Relaxed structures: Fm-3m NaCl(100) on I-4 ZnAl2Te4(100)

9 cells of NaCl(100) on 2 of ZnAl2Te4(100), with [01-1] along [001]; the film is strained by +2.0% and +0.5% in the plane and −0.3% along its normal. The learned potential PET-MAD placed the film on the substrate, for up to three pairs of terminations. DFT then relaxed up to 6 Å on each side of the interface, with the rest of the substrate held and the rest of the film rigid, and the same atoms of each slab alone.

The interface (24 Al, 63 Cl, 63 Na, 48 Te and 12 Zn atoms), relaxed in r2SCAN+rVV10:
210
Lattice="0 11.8358 0 -12.012 0 0 0 0 51.84" pbc="T T F"
Te -7.456 7.337 6.752
Te -1.45 7.337 6.752
Te -10.567 10.41 6.835
Te -4.561 10.41 6.835
Al -6.044 8.815 8.257
Al -0.038 8.815 8.257
Zn -8.61 6.426 8.78
Zn -2.604 6.426 8.78
Al -9.418 11.357 8.849
Al -3.412 11.357 8.849
Te -10.584 1.603 9.857
Te -4.578 1.603 9.857
Te -7.423 4.353 9.887
Te -1.417 4.353 9.887
Te -10.53 7.556 10.088
Te -4.524 7.556 10.088
Te -7.498 10.209 10.079
Te -1.492 10.209 10.079
Zn -6.01 0.029 11.496
Zn -0.004 0.029 11.496
Al -8.997 2.972 11.488
Al -2.991 2.972 11.488
Al -12.007 5.905 11.483
Al -6.001 5.905 11.483
Te -7.575 7.488 12.897
Te -1.569 7.488 12.897
Te -10.422 10.266 12.917
Te -4.416 10.266 12.917
Te -7.44 1.57 13.073
Te -1.434 1.57 13.073
Te -10.599 4.348 13.053
Te -4.593 4.348 13.053
Al -9.009 0 14.486
Al -3.003 0 14.486
Zn -9.009 5.918 14.486
Zn -3.003 5.918 14.486
Al -6.006 8.877 14.486
Al 0 8.877 14.486
Te -10.578 1.57 15.9
Te -4.572 1.57 15.9
Te -7.419 4.348 15.92
Te -1.413 4.348 15.92
Te -10.443 7.488 16.076
Te -4.437 7.488 16.076
Te -7.596 10.266 16.056
Te -1.59 10.266 16.056
Zn -6.006 0 17.489
Zn 0 0 17.489
Al -9.009 2.959 17.489
Al -3.003 2.959 17.489
Al -6.006 5.918 17.489
Al 0 5.918 17.489
Te -7.575 7.488 18.903
Te -1.569 7.488 18.903
Te -10.422 10.266 18.923
Te -4.416 10.266 18.923
Te -7.44 1.57 19.079
Te -1.434 1.57 19.079
Te -10.599 4.348 19.059
Te -4.593 4.348 19.059
Zn -9.015 5.955 20.482
Zn -3.008 5.959 20.478
Al -6.019 8.894 20.487
Al -0.007 8.885 20.491
Al -9.015 11.822 20.503
Al -3.005 11.816 20.497
Te -10.475 1.639 21.909
Te -4.48 1.635 21.875
Te -7.538 4.301 21.91
Te -1.532 4.308 21.907
Te -10.445 7.524 22.132
Te -4.435 7.538 22.119
Te -7.594 10.256 22.091
Te -1.586 10.253 22.091
Al -11.626 5.44 23.14
Al -5.599 5.443 23.104
Zn -6.368 0.488 23.198
Zn -0.384 0.489 23.195
Al -8.957 2.899 23.749
Al -2.976 2.896 23.716
Te -10.454 4.502 25.141
Te -4.49 4.479 25.12
Te -7.587 1.348 25.206
Te -1.566 1.405 25.2
Cl -4.87 7.214 28.348
Cl -0.853 7.228 28.336
Cl -8.872 3.281 28.39
Cl -8.855 7.216 28.365
Cl -0.834 11.145 28.394
Cl -8.875 11.154 28.415
Cl -4.863 11.153 28.353
Na -10.875 1.311 28.462
Na -6.849 1.301 28.477
Na -2.849 1.28 28.474
Cl -4.838 3.257 28.471
Cl -0.862 3.302 28.455
Na -6.86 5.231 28.481
Na -10.874 5.26 28.503
Na -2.849 5.258 28.484
Na -10.852 9.187 28.488
Na -6.87 9.198 28.481
Na -2.859 9.198 28.459
Cl -10.867 1.306 31.209
Cl -6.864 1.302 31.211
Cl -2.856 1.291 31.214
Na -8.867 3.275 31.19
Na -4.853 3.273 31.216
Na -0.861 3.278 31.205
Cl -10.864 5.259 31.218
Cl -6.864 5.25 31.209
Cl -2.86 5.265 31.216
Na -8.86 7.223 31.182
Na -4.864 7.224 31.176
Na -0.858 7.225 31.176
Cl -10.867 9.185 31.214
Cl -6.86 9.193 31.208
Cl -2.861 9.192 31.195
Na -8.868 11.169 31.192
Na -4.861 11.168 31.174
Na -0.851 11.165 31.188
Na -10.866 1.305 33.977
Na -6.862 1.305 33.977
Na -2.858 1.305 33.977
Cl -8.864 3.277 33.977
Cl -4.86 3.277 33.977
Cl -0.856 3.277 33.977
Na -10.866 5.25 33.977
Na -6.862 5.25 33.977
Na -2.858 5.25 33.977
Cl -8.864 7.223 33.977
Cl -4.86 7.223 33.977
Cl -0.856 7.223 33.977
Na -10.866 9.195 33.977
Na -6.862 9.195 33.977
Na -2.858 9.195 33.977
Cl -8.864 11.168 33.977
Cl -4.86 11.168 33.977
Cl -0.856 11.168 33.977
Cl -10.866 1.305 36.746
Cl -6.862 1.305 36.746
Cl -2.858 1.305 36.746
Na -8.864 3.277 36.746
Na -4.86 3.277 36.746
Na -0.856 3.277 36.746
Cl -10.866 5.25 36.746
Cl -6.862 5.25 36.746
Cl -2.858 5.25 36.746
Na -8.864 7.223 36.746
Na -4.86 7.223 36.746
Na -0.856 7.223 36.746
Cl -10.866 9.195 36.746
Cl -6.862 9.195 36.746
Cl -2.858 9.195 36.746
Na -8.864 11.168 36.746
Na -4.86 11.168 36.746
Na -0.856 11.168 36.746
Na -10.866 1.305 39.514
Na -6.862 1.305 39.514
Na -2.858 1.305 39.514
Cl -8.864 3.277 39.514
Cl -4.86 3.277 39.514
Cl -0.856 3.277 39.514
Na -10.866 5.25 39.514
Na -6.862 5.25 39.514
Na -2.858 5.25 39.514
Cl -8.864 7.223 39.514
Cl -4.86 7.223 39.514
Cl -0.856 7.223 39.514
Na -10.866 9.195 39.514
Na -6.862 9.195 39.514
Na -2.858 9.195 39.514
Cl -8.864 11.168 39.514
Cl -4.86 11.168 39.514
Cl -0.856 11.168 39.514
Cl -10.865 1.304 42.27
Cl -6.861 1.304 42.27
Cl -2.857 1.304 42.27
Na -8.853 3.283 42.301
Na -4.849 3.283 42.301
Na -0.845 3.283 42.301
Cl -10.865 5.249 42.27
Cl -6.861 5.249 42.27
Cl -2.857 5.249 42.27
Na -8.853 7.228 42.301
Na -4.849 7.228 42.301
Na -0.845 7.228 42.301
Cl -10.865 9.194 42.27
Cl -6.861 9.194 42.27
Cl -2.857 9.194 42.27
Na -8.853 11.173 42.301
Na -4.849 11.173 42.301
Na -0.845 11.173 42.301
Na -10.863 1.304 44.998
Na -6.859 1.304 44.998
Na -2.855 1.304 44.998
Na -10.863 5.249 44.998
Na -6.859 5.249 44.998
Na -2.855 5.249 44.998
Na -10.863 9.194 44.998
Na -6.859 9.194 44.998
Na -2.855 9.194 44.998
Cl -8.862 3.275 45.101
Cl -4.858 3.275 45.101
Cl -0.854 3.275 45.101
Cl -8.862 7.22 45.101
Cl -4.858 7.22 45.101
Cl -0.854 7.22 45.101
Cl -8.862 11.165 45.101
Cl -4.858 11.165 45.101
Cl -0.854 11.165 45.101

The strained slab of Fm-3m NaCl(100) alone (63 Cl and 63 Na atoms), relaxed in r2SCAN+rVV10:
126
Lattice="0 11.8358 0 -12.012 0 0 0 0 30.24" pbc="T T F"
Cl -8.863 3.28 6.767
Cl -4.86 3.283 6.765
Cl -0.856 3.281 6.768
Cl -8.866 7.227 6.771
Cl -4.864 7.228 6.765
Cl -0.856 7.227 6.765
Cl -8.867 11.172 6.77
Cl -4.862 11.175 6.769
Cl -0.856 11.173 6.769
Na -10.868 1.309 6.874
Na -6.864 1.314 6.869
Na -2.86 1.311 6.871
Na -10.865 5.255 6.869
Na -6.862 5.256 6.872
Na -2.857 5.253 6.868
Na -10.869 9.201 6.87
Na -6.861 9.2 6.873
Na -2.858 9.202 6.867
Cl -10.867 1.31 9.596
Cl -6.863 1.31 9.594
Cl -2.86 1.311 9.594
Na -8.863 3.285 9.558
Na -4.863 3.284 9.555
Na -0.857 3.279 9.556
Cl -10.867 5.255 9.593
Cl -6.865 5.255 9.595
Cl -2.859 5.256 9.591
Na -8.878 7.233 9.559
Na -4.864 7.227 9.554
Na -0.858 7.226 9.557
Cl -10.867 9.196 9.594
Cl -6.867 9.2 9.596
Cl -2.86 9.201 9.592
Na -8.866 11.172 9.561
Na -4.86 11.174 9.559
Na -0.858 11.171 9.559
Na -10.869 1.312 12.351
Na -6.865 1.312 12.351
Na -2.861 1.312 12.351
Cl -8.867 3.284 12.351
Cl -4.863 3.284 12.351
Cl -0.859 3.284 12.351
Na -10.869 5.257 12.351
Na -6.865 5.257 12.351
Na -2.861 5.257 12.351
Cl -8.867 7.23 12.351
Cl -4.863 7.23 12.351
Cl -0.859 7.23 12.351
Na -10.869 9.202 12.351
Na -6.865 9.202 12.351
Na -2.861 9.202 12.351
Cl -8.867 11.175 12.351
Cl -4.863 11.175 12.351
Cl -0.859 11.175 12.351
Cl -10.869 1.312 15.119
Cl -6.865 1.312 15.119
Cl -2.861 1.312 15.119
Na -8.867 3.284 15.119
Na -4.863 3.284 15.119
Na -0.859 3.284 15.119
Cl -10.869 5.257 15.119
Cl -6.865 5.257 15.119
Cl -2.861 5.257 15.119
Na -8.867 7.23 15.119
Na -4.863 7.23 15.119
Na -0.859 7.23 15.119
Cl -10.869 9.202 15.119
Cl -6.865 9.202 15.119
Cl -2.861 9.202 15.119
Na -8.867 11.175 15.119
Na -4.863 11.175 15.119
Na -0.859 11.175 15.119
Na -10.869 1.312 17.888
Na -6.865 1.312 17.888
Na -2.861 1.312 17.888
Cl -8.867 3.284 17.888
Cl -4.863 3.284 17.888
Cl -0.859 3.284 17.888
Na -10.869 5.257 17.888
Na -6.865 5.257 17.888
Na -2.861 5.257 17.888
Cl -8.867 7.23 17.888
Cl -4.863 7.23 17.888
Cl -0.859 7.23 17.888
Na -10.869 9.202 17.888
Na -6.865 9.202 17.888
Na -2.861 9.202 17.888
Cl -8.867 11.175 17.888
Cl -4.863 11.175 17.888
Cl -0.859 11.175 17.888
Cl -10.868 1.311 20.644
Cl -6.864 1.311 20.644
Cl -2.86 1.311 20.644
Cl -10.868 5.256 20.644
Cl -6.864 5.256 20.644
Cl -2.86 5.256 20.644
Cl -10.868 9.201 20.644
Cl -6.864 9.201 20.644
Cl -2.86 9.201 20.644
Na -8.856 3.29 20.675
Na -4.852 3.29 20.675
Na -0.848 3.29 20.675
Na -8.856 7.235 20.675
Na -4.852 7.235 20.675
Na -0.848 7.235 20.675
Na -8.856 11.18 20.675
Na -4.852 11.18 20.675
Na -0.848 11.18 20.675
Na -10.866 1.311 23.372
Na -6.862 1.311 23.372
Na -2.858 1.311 23.372
Na -10.866 5.256 23.372
Na -6.862 5.256 23.372
Na -2.858 5.256 23.372
Na -10.866 9.201 23.372
Na -6.862 9.201 23.372
Na -2.858 9.201 23.372
Cl -8.865 3.282 23.475
Cl -4.861 3.282 23.475
Cl -0.857 3.282 23.475
Cl -8.865 7.227 23.475
Cl -4.861 7.227 23.475
Cl -0.857 7.227 23.475
Cl -8.865 11.172 23.475
Cl -4.861 11.172 23.475
Cl -0.857 11.172 23.475
